Relaxed structures from a DFT study of an adlayer of IrCp on Al/Ir-terminated IrAl(110)

They can include metastable forms and reference structures, such as a clean host or a free molecule. Learned potentials proposed many of the starting structures, and made any amorphous part.

A slab (Al56C10H10Ir58), relaxed in rev-vdW-DF2 with the first 56 atoms held:
134
Lattice="14.7277 0 0 -4.9092 12.1497 0 0 0 25" pbc="T T F"
Al 3.682 0 6
Al 11.046 0 6
Ir 1.227 0.868 6
Ir 8.591 0.868 6
Al 6.137 1.736 6
Al 13.5 1.736 6
Ir 3.682 2.603 6
Ir 11.046 2.603 6
Al 1.227 3.471 6
Al 8.591 3.471 6
Ir -1.227 4.339 6
Ir 6.137 4.339 6
Al 3.682 5.207 6
Al 11.046 5.207 6
Ir 1.227 6.075 6
Ir 8.591 6.075 6
Al -1.227 6.943 6
Al 6.137 6.943 6
Ir 3.682 7.811 6
Ir 11.046 7.811 6
Al 1.227 8.678 6
Al 8.591 8.678 6
Ir -1.227 9.546 6
Ir 6.137 9.546 6
Al -3.682 10.414 6
Al 3.682 10.414 6
Ir 1.227 11.282 6
Ir 8.591 11.282 6
Al 0 0 8.126
Al 7.364 0 8.126
Ir 4.909 0.868 8.126
Ir 12.273 0.868 8.126
Al 2.455 1.736 8.126
Al 9.819 1.736 8.126
Ir 0 2.603 8.126
Ir 7.364 2.603 8.126
Al 4.909 3.471 8.126
Al 12.273 3.471 8.126
Ir 2.455 4.339 8.126
Ir 9.819 4.339 8.126
Al 0 5.207 8.126
Al 7.364 5.207 8.126
Ir -2.455 6.075 8.126
Ir 4.909 6.075 8.126
Al 2.455 6.943 8.126
Al 9.819 6.943 8.126
Ir 0 7.811 8.126
Ir 7.364 7.811 8.126
Al -2.455 8.678 8.126
Al 4.909 8.678 8.126
Ir 2.455 9.546 8.126
Ir 9.819 9.546 8.126
Al 0 10.414 8.126
Al 7.364 10.414 8.126
Ir -2.455 11.282 8.126
Ir 4.909 11.282 8.126
Ir 1.223 0.861 10.197
Ir 8.587 0.86 10.197
Ir 3.663 2.623 10.215
Ir 11.026 2.624 10.215
Al 1.204 3.457 10.225
Al 8.566 3.456 10.224
Ir -1.245 4.363 10.214
Ir 6.118 4.365 10.215
Ir 8.612 6.05 10.217
Ir 1.247 6.052 10.217
Al -1.203 6.957 10.224
Al 6.163 6.958 10.222
Ir 3.702 7.788 10.218
Ir 11.065 7.789 10.218
Ir -1.224 9.553 10.197
Ir 6.14 9.554 10.197
Ir 1.226 11.283 10.197
Ir 8.591 11.283 10.197
Al 3.682 0.007 10.264
Al 11.046 0.008 10.264
Al 6.13 1.74 10.272
Al 13.494 1.739 10.272
Al 3.682 5.205 10.273
Al 11.047 5.206 10.272
Al 1.234 8.675 10.273
Al 8.598 8.676 10.273
Al -3.682 10.407 10.263
Al 3.681 10.406 10.264
Ir 4.904 0.868 12.276
Ir 12.267 0.869 12.276
Ir 0.033 2.631 12.263
Ir 7.396 2.631 12.263
Ir 2.463 4.332 12.323
Ir 9.828 4.332 12.324
Ir 4.907 6.076 12.324
Ir 12.27 6.074 12.324
Ir -0.036 7.782 12.263
Ir 7.329 7.782 12.262
Ir 2.461 9.549 12.276
Ir 9.826 9.551 12.276
Ir -2.456 11.282 12.274
Ir 4.908 11.283 12.274
Al -0.002 0.01 12.491
Al 7.362 0.009 12.491
Al 2.459 1.714 12.503
Al 9.823 1.715 12.502
Al -0.001 5.206 12.492
Al 7.364 5.205 12.488
Al -2.46 8.7 12.501
Al 4.904 8.701 12.499
Al 0 10.406 12.489
Al 7.366 10.407 12.488
Al 4.947 3.423 12.577
Al 12.314 3.425 12.575
Al 2.408 6.996 12.577
Al 9.775 7 12.579
Ir 3.673 5.269 14.371
Ir 10.996 5.257 14.373
C 2.52 5.852 16.145
H 1.564 6.366 16.068
H 9.803 7.306 16.078
H 10.735 3.023 16.25
H 4.605 3.22 16.24
H 1.936 3.676 16.181
C 10.835 4.106 16.238
C 4.127 4.198 16.239
H -1.651 4.401 16.247
C 2.712 4.435 16.212
H 8.703 4.82 16.174
C 12.083 4.843 16.238
C 9.764 5.052 16.203
C 11.781 6.24 16.217
C 10.351 6.369 16.151
C 3.818 6.494 16.185
H -2.229 7.056 16.194
H 3.999 7.566 16.154
C 4.812 5.469 16.257
H 5.888 5.619 16.285

A slab (Al56C10H10Ir58), relaxed in rev-vdW-DF2 with the first 56 atoms held:
134
Lattice="14.7277 0 0 -4.9092 12.1497 0 0 0 25" pbc="T T F"
Al 3.682 0 6
Al 11.046 0 6
Ir 1.227 0.868 6
Ir 8.591 0.868 6
Al 6.137 1.736 6
Al 13.5 1.736 6
Ir 3.682 2.603 6
Ir 11.046 2.603 6
Al 1.227 3.471 6
Al 8.591 3.471 6
Ir -1.227 4.339 6
Ir 6.137 4.339 6
Al 3.682 5.207 6
Al 11.046 5.207 6
Ir 1.227 6.075 6
Ir 8.591 6.075 6
Al -1.227 6.943 6
Al 6.137 6.943 6
Ir 3.682 7.811 6
Ir 11.046 7.811 6
Al 1.227 8.678 6
Al 8.591 8.678 6
Ir -1.227 9.546 6
Ir 6.137 9.546 6
Al -3.682 10.414 6
Al 3.682 10.414 6
Ir 1.227 11.282 6
Ir 8.591 11.282 6
Al 0 0 8.126
Al 7.364 0 8.126
Ir 4.909 0.868 8.126
Ir 12.273 0.868 8.126
Al 2.455 1.736 8.126
Al 9.819 1.736 8.126
Ir 0 2.603 8.126
Ir 7.364 2.603 8.126
Al 4.909 3.471 8.126
Al 12.273 3.471 8.126
Ir 2.455 4.339 8.126
Ir 9.819 4.339 8.126
Al 0 5.207 8.126
Al 7.364 5.207 8.126
Ir -2.455 6.075 8.126
Ir 4.909 6.075 8.126
Al 2.455 6.943 8.126
Al 9.819 6.943 8.126
Ir 0 7.811 8.126
Ir 7.364 7.811 8.126
Al -2.455 8.678 8.126
Al 4.909 8.678 8.126
Ir 2.455 9.546 8.126
Ir 9.819 9.546 8.126
Al 0 10.414 8.126
Al 7.364 10.414 8.126
Ir -2.455 11.282 8.126
Ir 4.909 11.282 8.126
Ir 1.208 0.893 10.215
Ir 8.571 0.893 10.216
Ir 3.7 2.58 10.214
Ir 11.065 2.579 10.216
Al 1.252 3.486 10.224
Al 8.616 3.487 10.223
Ir -1.207 4.317 10.217
Ir 6.156 4.319 10.216
Ir 1.231 6.081 10.197
Ir 8.595 6.082 10.197
Ir 3.682 7.81 10.197
Ir 11.046 7.811 10.197
Ir -1.231 9.539 10.197
Ir 6.133 9.538 10.197
Ir 1.208 11.303 10.217
Ir 8.572 11.302 10.216
Al -1.252 12.135 10.223
Al 6.113 12.135 10.222
Al 6.135 1.737 10.273
Al 13.501 1.734 10.272
Al 3.689 5.203 10.272
Al 11.052 5.204 10.274
Al -1.227 6.935 10.263
Al 6.136 6.935 10.264
Al 1.227 8.685 10.263
Al 8.591 8.686 10.264
Al -3.688 10.418 10.272
Al 3.676 10.417 10.275
Ir 4.912 0.867 12.322
Ir 12.281 0.862 12.322
Ir -0.004 2.603 12.324
Ir 7.357 2.61 12.324
Ir 2.424 4.311 12.264
Ir 9.783 4.311 12.263
Ir -2.447 6.078 12.276
Ir 4.914 6.074 12.276
Ir 0 7.81 12.274
Ir 7.364 7.81 12.274
Ir 2.446 9.542 12.276
Ir 9.813 9.546 12.276
Ir -2.423 11.31 12.262
Ir 4.947 11.311 12.262
Al 2.454 1.735 12.492
Al 9.819 1.735 12.488
Al -0.003 5.227 12.5
Al 7.357 5.228 12.502
Al 2.456 6.934 12.49
Al 9.82 6.935 12.489
Al -2.456 8.688 12.49
Al 4.907 8.686 12.489
Al 0.002 10.392 12.5
Al 7.37 10.392 12.502
Al 4.872 3.518 12.579
Al 12.228 3.527 12.574
Al -4.87 12.102 12.58
Al 2.501 12.094 12.574
Ir 6.171 1.687 14.372
Ir 13.475 1.775 14.372
H 8.391 0.911 16.106
H 11.256 2.576 16.098
H -1.232 4.11 16.133
H 1.279 11.474 16.096
C 6.186 0.41 16.157
C 12.674 0.831 16.224
C 14.112 0.802 16.238
H 3.996 0.916 16.226
C 5.031 1.249 16.233
C 7.362 1.259 16.163
C 12.276 2.203 16.159
C 5.491 2.612 16.247
C 6.93 2.619 16.245
C 13.472 3.024 16.176
H 7.106 12.117 16.209
H 9.815 12.053 16.237
C -0.123 2.156 16.251
H 0.92 2.461 16.262
H 4.856 3.496 16.254
H 7.567 3.5 16.253

A slab (Al56C15H15Ir59), relaxed in rev-vdW-DF2 with the first 56 atoms held:
145
Lattice="14.7277 0 0 -4.9092 12.1497 0 0 0 25" pbc="T T F"
Al 3.682 0 6
Al 11.046 0 6
Ir 1.227 0.868 6
Ir 8.591 0.868 6
Al 6.137 1.736 6
Al 13.5 1.736 6
Ir 3.682 2.603 6
Ir 11.046 2.603 6
Al 1.227 3.471 6
Al 8.591 3.471 6
Ir -1.227 4.339 6
Ir 6.137 4.339 6
Al 3.682 5.207 6
Al 11.046 5.207 6
Ir 1.227 6.075 6
Ir 8.591 6.075 6
Al -1.227 6.943 6
Al 6.137 6.943 6
Ir 3.682 7.811 6
Ir 11.046 7.811 6
Al 1.227 8.678 6
Al 8.591 8.678 6
Ir -1.227 9.546 6
Ir 6.137 9.546 6
Al -3.682 10.414 6
Al 3.682 10.414 6
Ir 1.227 11.282 6
Ir 8.591 11.282 6
Al 0 0 8.126
Al 7.364 0 8.126
Ir 4.909 0.868 8.126
Ir 12.273 0.868 8.126
Al 2.455 1.736 8.126
Al 9.819 1.736 8.126
Ir 0 2.603 8.126
Ir 7.364 2.603 8.126
Al 4.909 3.471 8.126
Al 12.273 3.471 8.126
Ir 2.455 4.339 8.126
Ir 9.819 4.339 8.126
Al 0 5.207 8.126
Al 7.364 5.207 8.126
Ir -2.455 6.075 8.126
Ir 4.909 6.075 8.126
Al 2.455 6.943 8.126
Al 9.819 6.943 8.126
Ir 0 7.811 8.126
Ir 7.364 7.811 8.126
Al -2.455 8.678 8.126
Al 4.909 8.678 8.126
Ir 2.455 9.546 8.126
Ir 9.819 9.546 8.126
Al 0 10.414 8.126
Al 7.364 10.414 8.126
Ir -2.455 11.282 8.126
Ir 4.909 11.282 8.126
Al 3.692 0.021 10.238
Ir 1.227 0.87 10.221
Ir 8.571 0.885 10.213
Al 6.117 1.723 10.227
Al 13.482 1.713 10.234
Ir 3.674 2.632 10.212
Ir 11.03 2.627 10.215
Ir -1.202 4.31 10.22
Ir 6.159 4.317 10.218
Al 3.705 5.224 10.226
Al 11.071 5.222 10.216
Ir 8.61 6.046 10.22
Ir 1.247 6.05 10.217
Ir 3.683 7.819 10.198
Ir 11.032 7.841 10.219
Al 8.573 8.659 10.227
Ir 6.129 9.545 10.198
Ir -1.248 9.578 10.22
Ir 1.226 11.275 10.2
Ir 8.593 11.254 10.211
Al 11.041 0.003 10.269
Al 1.234 3.466 10.269
Al 8.594 3.464 10.27
Al -1.224 6.944 10.279
Al 6.141 6.939 10.273
Al 1.223 8.673 10.256
Al -3.689 10.427 10.27
Al 3.681 10.421 10.263
Ir 4.918 0.879 12.255
Ir 12.294 0.884 12.268
Ir 0.036 2.596 12.328
Ir 7.373 2.596 12.321
Ir 2.458 4.333 12.324
Ir 9.816 4.326 12.325
Ir 12.218 6.031 12.262
Ir 4.878 6.051 12.263
Ir 0.024 7.83 12.274
Ir 7.398 7.833 12.264
Ir 2.456 9.542 12.274
Ir 9.809 9.568 12.324
Ir -2.485 11.292 12.33
Ir 4.898 11.286 12.276
Al 4.91 3.471 12.491
Al 12.28 3.455 12.486
Al 9.81 6.946 12.491
Al 2.457 6.96 12.506
Al -2.411 8.595 12.547
Al 4.914 8.671 12.483
Al 0.01 10.419 12.485
Al 7.343 10.43 12.495
Al 2.456 12.131 12.494
Al 14.697 0.023 12.566
Al 2.491 1.714 12.556
Al 9.851 1.688 12.578
Al -0.05 5.282 12.557
Al 7.32 5.269 12.574
Ir 1.093 3.619 14.384
Ir 8.541 3.557 14.376
Ir -3.512 10.242 14.38
H 0.488 6.065 15.845
H -2.781 7.781 15.752
C 0.755 5.025 16.026
H 9.372 8.602 16.043
C -3.109 8.795 15.973
C -0.178 3.922 16.143
H -1.261 3.996 16.077
C 7.683 4.542 16.139
H 3.003 5.093 16.123
H 6.983 5.371 16.051
C 10.26 9.222 16.138
C -2.239 9.941 16.143
H -1.153 9.93 16.091
C 8.545 2.401 16.246
H 6.322 2.74 16.161
C 7.328 3.15 16.203
C 2.084 4.517 16.183
C 9.118 4.659 16.212
H 9.688 5.585 16.192
H 8.629 1.316 16.257
C 0.582 2.727 16.336
C 1.981 3.096 16.33
H 10.707 3.066 16.288
C 9.654 3.335 16.258
C 10.282 10.638 16.34
H 0.18 1.723 16.445
H 2.821 2.41 16.415
C -3.069 11.082 16.371
H 9.403 11.272 16.444
H -2.725 12.101 16.528

A slab (Al56C15H15Ir59), relaxed in rev-vdW-DF2 with the first 56 atoms held:
145
Lattice="14.7277 0 0 -4.9092 12.1497 0 0 0 25" pbc="T T F"
Al 3.682 0 6
Al 11.046 0 6
Ir 1.227 0.868 6
Ir 8.591 0.868 6
Al 6.137 1.736 6
Al 13.5 1.736 6
Ir 3.682 2.603 6
Ir 11.046 2.603 6
Al 1.227 3.471 6
Al 8.591 3.471 6
Ir -1.227 4.339 6
Ir 6.137 4.339 6
Al 3.682 5.207 6
Al 11.046 5.207 6
Ir 1.227 6.075 6
Ir 8.591 6.075 6
Al -1.227 6.943 6
Al 6.137 6.943 6
Ir 3.682 7.811 6
Ir 11.046 7.811 6
Al 1.227 8.678 6
Al 8.591 8.678 6
Ir -1.227 9.546 6
Ir 6.137 9.546 6
Al -3.682 10.414 6
Al 3.682 10.414 6
Ir 1.227 11.282 6
Ir 8.591 11.282 6
Al 0 0 8.126
Al 7.364 0 8.126
Ir 4.909 0.868 8.126
Ir 12.273 0.868 8.126
Al 2.455 1.736 8.126
Al 9.819 1.736 8.126
Ir 0 2.603 8.126
Ir 7.364 2.603 8.126
Al 4.909 3.471 8.126
Al 12.273 3.471 8.126
Ir 2.455 4.339 8.126
Ir 9.819 4.339 8.126
Al 0 5.207 8.126
Al 7.364 5.207 8.126
Ir -2.455 6.075 8.126
Ir 4.909 6.075 8.126
Al 2.455 6.943 8.126
Al 9.819 6.943 8.126
Ir 0 7.811 8.126
Ir 7.364 7.811 8.126
Al -2.455 8.678 8.126
Al 4.909 8.678 8.126
Ir 2.455 9.546 8.126
Ir 9.819 9.546 8.126
Al 0 10.414 8.126
Al 7.364 10.414 8.126
Ir -2.455 11.282 8.126
Ir 4.909 11.282 8.126
Al 3.693 0.021 10.239
Ir 1.227 0.87 10.222
Ir 8.572 0.885 10.214
Al 6.118 1.724 10.226
Al 13.482 1.713 10.234
Ir 3.674 2.632 10.211
Ir 11.029 2.628 10.216
Ir -1.203 4.309 10.22
Ir 6.157 4.318 10.217
Al 3.705 5.224 10.227
Al 11.072 5.223 10.216
Ir 1.246 6.05 10.217
Ir 8.611 6.045 10.219
Ir 3.684 7.818 10.198
Ir 11.032 7.84 10.219
Al 8.573 8.658 10.227
Ir 6.129 9.545 10.198
Ir -1.247 9.578 10.22
Ir 1.227 11.275 10.2
Ir 8.593 11.253 10.211
Al 11.042 0.003 10.269
Al 1.233 3.465 10.269
Al 8.592 3.464 10.27
Al -1.224 6.944 10.279
Al 6.142 6.939 10.273
Al 1.223 8.672 10.256
Al -3.689 10.426 10.269
Al 3.681 10.421 10.263
Ir 4.919 0.88 12.255
Ir 12.295 0.883 12.269
Ir 0.037 2.595 12.33
Ir 7.369 2.597 12.319
Ir 2.458 4.332 12.323
Ir 9.814 4.329 12.325
Ir 12.22 6.032 12.262
Ir 4.88 6.051 12.264
Ir 0.023 7.83 12.274
Ir 7.398 7.831 12.264
Ir 2.457 9.541 12.274
Ir 9.811 9.566 12.323
Ir -2.483 11.291 12.329
Ir 4.898 11.285 12.276
Al 4.909 3.471 12.49
Al 12.28 3.455 12.483
Al 9.81 6.946 12.491
Al 2.457 6.959 12.505
Al -2.411 8.597 12.548
Al 4.915 8.671 12.484
Al 0.012 10.42 12.485
Al 7.344 10.429 12.493
Al 2.456 12.13 12.494
Al 14.697 0.021 12.568
Al 2.493 1.713 12.556
Al 9.852 1.686 12.58
Al -0.049 5.282 12.557
Al 7.322 5.264 12.573
Ir 8.578 3.528 14.375
Ir 1.099 3.618 14.385
Ir -3.523 10.249 14.382
H 0.404 6.04 15.845
H -2.785 7.803 15.773
C 0.714 5.011 16.026
C -3.117 8.818 15.986
H 6.412 2.511 16.13
H -1.259 3.901 16.099
H 2.959 5.173 16.107
H 6.896 5.183 16.096
H 9.365 8.617 16.051
C 10.251 9.241 16.144
H -1.165 9.959 16.101
H 8.807 1.242 16.19
C 8.652 2.319 16.212
C 7.387 2.987 16.189
C -0.173 3.872 16.155
C 7.648 4.399 16.163
C 2.065 4.558 16.175
C 9.075 4.609 16.239
H 9.582 5.571 16.25
C -2.251 9.967 16.151
C 0.637 2.709 16.341
C 2.021 3.135 16.325
H 10.766 3.122 16.284
C 9.698 3.322 16.254
C 10.266 10.659 16.334
H 2.889 2.482 16.406
C -3.085 11.108 16.365
H 9.385 11.29 16.43
H 0.277 1.69 16.454
H -2.745 12.129 16.515

A slab (Al56C15H15Ir59), relaxed in rev-vdW-DF2 with the first 56 atoms held:
145
Lattice="14.7277 0 0 -4.9092 12.1497 0 0 0 25" pbc="T T F"
Al 3.682 0 6
Al 11.046 0 6
Ir 1.227 0.868 6
Ir 8.591 0.868 6
Al 6.137 1.736 6
Al 13.5 1.736 6
Ir 3.682 2.603 6
Ir 11.046 2.603 6
Al 1.227 3.471 6
Al 8.591 3.471 6
Ir -1.227 4.339 6
Ir 6.137 4.339 6
Al 3.682 5.207 6
Al 11.046 5.207 6
Ir 1.227 6.075 6
Ir 8.591 6.075 6
Al -1.227 6.943 6
Al 6.137 6.943 6
Ir 3.682 7.811 6
Ir 11.046 7.811 6
Al 1.227 8.678 6
Al 8.591 8.678 6
Ir -1.227 9.546 6
Ir 6.137 9.546 6
Al -3.682 10.414 6
Al 3.682 10.414 6
Ir 1.227 11.282 6
Ir 8.591 11.282 6
Al 0 0 8.126
Al 7.364 0 8.126
Ir 4.909 0.868 8.126
Ir 12.273 0.868 8.126
Al 2.455 1.736 8.126
Al 9.819 1.736 8.126
Ir 0 2.603 8.126
Ir 7.364 2.603 8.126
Al 4.909 3.471 8.126
Al 12.273 3.471 8.126
Ir 2.455 4.339 8.126
Ir 9.819 4.339 8.126
Al 0 5.207 8.126
Al 7.364 5.207 8.126
Ir -2.455 6.075 8.126
Ir 4.909 6.075 8.126
Al 2.455 6.943 8.126
Al 9.819 6.943 8.126
Ir 0 7.811 8.126
Ir 7.364 7.811 8.126
Al -2.455 8.678 8.126
Al 4.909 8.678 8.126
Ir 2.455 9.546 8.126
Ir 9.819 9.546 8.126
Al 0 10.414 8.126
Al 7.364 10.414 8.126
Ir -2.455 11.282 8.126
Ir 4.909 11.282 8.126
Al 3.7 0.022 10.235
Al 11.064 0.012 10.227
Ir 1.227 0.866 10.221
Ir 8.61 0.852 10.213
Al 13.489 1.715 10.237
Ir 3.68 2.632 10.211
Ir 11.046 2.61 10.199
Ir -1.207 4.308 10.22
Ir 6.145 4.34 10.198
Al 3.701 5.227 10.226
Ir 1.242 6.045 10.219
Ir 8.59 6.068 10.198
Ir 3.662 7.841 10.22
Ir 11.027 7.835 10.217
Al 1.2 8.662 10.216
Al 8.568 8.662 10.226
Ir -1.252 9.575 10.22
Ir 6.115 9.567 10.218
Ir 1.243 11.257 10.216
Ir 8.599 11.254 10.211
Al 6.141 1.732 10.269
Al 1.234 3.459 10.269
Al 8.592 3.465 10.263
Al 11.051 5.213 10.256
Al -1.23 6.941 10.279
Al 6.132 6.947 10.273
Al -3.688 10.421 10.269
Al 3.681 10.422 10.271
Ir 4.889 0.852 12.269
Ir 12.263 0.857 12.254
Ir 0.028 2.595 12.328
Ir 7.374 2.6 12.276
Ir 2.463 4.32 12.322
Ir 9.817 4.344 12.274
Ir 4.875 6.053 12.264
Ir 12.251 6.055 12.274
Ir 7.395 7.834 12.264
Ir 0.053 7.851 12.262
Ir 2.457 9.558 12.326
Ir 9.815 9.554 12.323
Ir -2.492 11.29 12.33
Ir 4.902 11.291 12.32
Al 9.817 1.756 12.495
Al 4.93 3.455 12.493
Al 12.262 3.466 12.485
Al 7.359 5.214 12.483
Al 2.463 6.94 12.491
Al 9.817 6.926 12.505
Al -0.006 10.43 12.484
Al 7.364 10.415 12.491
Al 7.332 0.048 12.579
Al 14.69 0.022 12.555
Al 2.486 1.713 12.569
Al -0.042 5.286 12.552
Al -2.404 8.602 12.555
Al 4.955 8.619 12.572
Ir 1.078 3.619 14.381
Ir -3.546 10.252 14.384
Ir 3.709 10.324 14.375
H 0.442 6.08 15.803
H -2.887 7.807 15.82
C 0.734 5.05 16.002
C -3.174 8.839 16.012
H 5.664 8.924 16.031
H -1.262 3.984 16.105
H 2.985 5.159 16.064
H 9.308 8.724 16.115
C 4.799 9.578 16.127
H -1.179 9.907 16.067
C -2.263 9.959 16.138
H 5.714 11.637 16.131
H 8.058 0.352 16.248
C -0.177 3.933 16.153
C 2.075 4.571 16.152
H 3.078 8.109 16.197
C 3.421 9.141 16.208
C 10.215 9.319 16.178
C 4.829 11.009 16.19
C 3.472 11.463 16.244
C 2.003 3.152 16.327
H 1.515 10.331 16.333
C 2.6 10.309 16.279
C 10.29 10.74 16.338
C -3.046 11.137 16.343
H 2.859 2.487 16.414
C 0.611 2.757 16.357
H 9.437 11.408 16.433
H 0.231 1.749 16.495
H -2.664 12.147 16.461

A slab (Al56C15H15Ir59), relaxed in rev-vdW-DF2 with the first 56 atoms held:
145
Lattice="14.7277 0 0 -4.9092 12.1497 0 0 0 25" pbc="T T F"
Al 3.682 0 6
Al 11.046 0 6
Ir 1.227 0.868 6
Ir 8.591 0.868 6
Al 6.137 1.736 6
Al 13.5 1.736 6
Ir 3.682 2.603 6
Ir 11.046 2.603 6
Al 1.227 3.471 6
Al 8.591 3.471 6
Ir -1.227 4.339 6
Ir 6.137 4.339 6
Al 3.682 5.207 6
Al 11.046 5.207 6
Ir 1.227 6.075 6
Ir 8.591 6.075 6
Al -1.227 6.943 6
Al 6.137 6.943 6
Ir 3.682 7.811 6
Ir 11.046 7.811 6
Al 1.227 8.678 6
Al 8.591 8.678 6
Ir -1.227 9.546 6
Ir 6.137 9.546 6
Al -3.682 10.414 6
Al 3.682 10.414 6
Ir 1.227 11.282 6
Ir 8.591 11.282 6
Al 0 0 8.126
Al 7.364 0 8.126
Ir 4.909 0.868 8.126
Ir 12.273 0.868 8.126
Al 2.455 1.736 8.126
Al 9.819 1.736 8.126
Ir 0 2.603 8.126
Ir 7.364 2.603 8.126
Al 4.909 3.471 8.126
Al 12.273 3.471 8.126
Ir 2.455 4.339 8.126
Ir 9.819 4.339 8.126
Al 0 5.207 8.126
Al 7.364 5.207 8.126
Ir -2.455 6.075 8.126
Ir 4.909 6.075 8.126
Al 2.455 6.943 8.126
Al 9.819 6.943 8.126
Ir 0 7.811 8.126
Ir 7.364 7.811 8.126
Al -2.455 8.678 8.126
Al 4.909 8.678 8.126
Ir 2.455 9.546 8.126
Ir 9.819 9.546 8.126
Al 0 10.414 8.126
Al 7.364 10.414 8.126
Ir -2.455 11.282 8.126
Ir 4.909 11.282 8.126
Al 3.693 0.02 10.237
Ir 1.228 0.868 10.22
Ir 8.573 0.885 10.215
Al 6.118 1.723 10.227
Al 13.484 1.716 10.235
Ir 3.674 2.634 10.211
Ir 11.029 2.63 10.216
Ir -1.203 4.313 10.219
Ir 6.157 4.318 10.217
Al 3.707 5.224 10.227
Al 11.073 5.224 10.213
Ir 1.249 6.047 10.219
Ir 8.611 6.047 10.219
Ir 3.684 7.816 10.198
Ir 11.03 7.842 10.219
Al 8.571 8.658 10.227
Ir 6.128 9.545 10.199
Ir -1.247 9.576 10.219
Ir 1.228 11.274 10.199
Ir 8.594 11.252 10.21
Al 11.043 0.004 10.27
Al 1.232 3.462 10.27
Al 8.591 3.465 10.27
Al -1.223 6.945 10.279
Al 6.142 6.939 10.272
Al 1.223 8.671 10.255
Al -3.688 10.427 10.269
Al 3.681 10.42 10.264
Ir 4.917 0.878 12.254
Ir 12.299 0.885 12.268
Ir 0.038 2.591 12.328
Ir 7.368 2.598 12.321
Ir 2.456 4.328 12.327
Ir 9.815 4.334 12.324
Ir 12.216 6.033 12.261
Ir 4.883 6.051 12.264
Ir 0.026 7.831 12.274
Ir 7.396 7.83 12.265
Ir 2.455 9.538 12.274
Ir 9.814 9.567 12.326
Ir -2.484 11.29 12.325
Ir 4.9 11.285 12.276
Al 4.906 3.467 12.491
Al 12.28 3.454 12.484
Al 9.809 6.949 12.491
Al 2.457 6.956 12.504
Al -2.406 8.598 12.549
Al 4.914 8.671 12.483
Al 0.011 10.421 12.485
Al 7.348 10.432 12.491
Al 2.455 12.128 12.493
Al 14.7 0.023 12.576
Al 2.489 1.71 12.557
Al 9.855 1.686 12.582
Al -0.058 5.282 12.551
Al 7.324 5.26 12.57
Ir 8.609 3.51 14.374
Ir 1.121 3.687 14.383
Ir -3.546 10.229 14.382
H -1.026 5.039 15.801
H 11.201 7.708 15.848
H -1.272 9.219 15.895
C -0.107 4.49 16
H 1.459 6.126 15.961
C -3.49 8.782 16.024
C -2.284 9.589 16.047
H 6.745 2.016 16.14
H 6.596 4.728 16.105
C 1.219 5.072 16.08
H 9.369 1.341 16.183
H -0.817 2.361 16.201
C 8.971 2.353 16.209
C 7.582 2.707 16.196
C -0.001 3.079 16.221
C 7.507 4.136 16.167
C 8.852 4.67 16.224
H 9.118 5.724 16.228
C 9.758 3.564 16.257
H 10.844 3.621 16.287
C 2.146 4.011 16.321
H 9.073 9.351 16.272
C 10.12 9.643 16.254
C -2.659 10.946 16.295
C 1.394 2.781 16.373
H 3.224 4.109 16.417
C -4.096 10.982 16.378
H -1.98 11.792 16.357
H 1.82 1.789 16.503
H -4.704 11.875 16.507
